Relaxed structures from a DFT study of rutile TiO2 with 1 Al for Ti and 1 F for O in 8 formula units; lowest arrangement found, (001) film at 0% biaxial strain

They can include metastable forms, forms that only their symmetry keeps from distorting, and reference structures, such as a clean host or a free molecule. Many lattices were held, and may come from another functional. Learned potentials proposed many of the starting structures, and made any amorphous part.

A crystal, started in the rutile structure (AlTi7O15F), relaxed in PBEsol while clamped as a (001) film:
{"group": "Cm", "cell": {"a": 13.424, "b": 6.426, "c": 6.535, "beta": 119.02}, "sites": [["Al", "2a", 0.3792, 0.5, 0.3749], ["F", "2a", 0.4988, 0.5, 0.2991], ["O", "2a", 0.0031, 0, 0.6819], ["O", "2a", 0.0073, 0.5, 0.8042], ["O", "2a", 0.0074, 0.5, 0.1968], ["O", "2a", 0.2562, 0, 0.5572], ["O", "2a", 0.2568, 0, 0.949], ["O", "2a", 0.2591, 0.5, 0.0601], ["O", "2a", 0.2592, 0.5, 0.4499], ["O", "4b", 0.1296, 0.1944, 0.1248], ["O", "4b", 0.1308, 0.3026, 0.6241], ["O", "4b", 0.381, 0.1988, 0.3745], ["O", "4b", 0.3822, 0.3045, 0.8763], ["Ti", "2a", 0.0033, 0.5, 0.4995], ["Ti", "2a", 0.0059, 0, 0.9645], ["Ti", "2a", 0.1409, 0.5, 0.1512], ["Ti", "2a", 0.1438, 0, 0.6529], ["Ti", "2a", 0.2561, 0.5, 0.7665], ["Ti", "2a", 0.258, 0, 0.2645], ["Ti", "2a", 0.3924, 0, 0.882]]}

A crystal, started in the rutile structure (AlTi7O15F), relaxed in r2SCAN+rVV10 while clamped as a (001) film:
{"group": "Cm", "cell": {"a": 13.447, "b": 6.415, "c": 6.513, "beta": 118.9}, "sites": [["Al", "2a", 0.3791, 0.5, 0.3752], ["F", "2a", 0.4983, 0.5, 0.2988], ["O", "2a", 0.0027, 0, 0.6818], ["O", "2a", 0.0076, 0.5, 0.8048], ["O", "2a", 0.0077, 0.5, 0.1976], ["O", "2a", 0.2564, 0, 0.5573], ["O", "2a", 0.2566, 0, 0.9488], ["O", "2a", 0.2598, 0.5, 0.4502], ["O", "2a", 0.2598, 0.5, 0.061], ["O", "4b", 0.1297, 0.1944, 0.1254], ["O", "4b", 0.1309, 0.3024, 0.6239], ["O", "4b", 0.3812, 0.1995, 0.3746], ["O", "4b", 0.3823, 0.3043, 0.8769], ["Ti", "2a", 0.0028, 0.5, 0.498], ["Ti", "2a", 0.0057, 0, 0.9657], ["Ti", "2a", 0.141, 0.5, 0.1497], ["Ti", "2a", 0.143, 0, 0.6522], ["Ti", "2a", 0.2558, 0.5, 0.7645], ["Ti", "2a", 0.2581, 0, 0.2644], ["Ti", "2a", 0.3921, 0, 0.8819]]}

A crystal, started in the rutile structure (AlTi7O15F), relaxed in LDA while clamped as a (001) film:
{"group": "Cm", "cell": {"a": 13.319, "b": 6.374, "c": 6.459, "beta": 118.93}, "sites": [["Al", "2a", 0.3789, 0.5, 0.3749], ["F", "2a", 0.4991, 0.5, 0.2985], ["O", "2a", 0.0029, 0, 0.6825], ["O", "2a", 0.0076, 0.5, 0.1982], ["O", "2a", 0.0082, 0.5, 0.8058], ["O", "2a", 0.2564, 0, 0.558], ["O", "2a", 0.2573, 0, 0.9507], ["O", "2a", 0.2591, 0.5, 0.4513], ["O", "2a", 0.2592, 0.5, 0.0594], ["O", "4b", 0.1297, 0.1947, 0.1258], ["O", "4b", 0.1306, 0.3019, 0.6239], ["O", "4b", 0.381, 0.1996, 0.375], ["O", "4b", 0.3823, 0.304, 0.8771], ["Ti", "2a", 0.0033, 0.5, 0.4979], ["Ti", "2a", 0.0061, 0, 0.9679], ["Ti", "2a", 0.1406, 0.5, 0.1449], ["Ti", "2a", 0.1429, 0, 0.6527], ["Ti", "2a", 0.2559, 0.5, 0.7597], ["Ti", "2a", 0.2583, 0, 0.2645], ["Ti", "2a", 0.3918, 0, 0.8828]]}
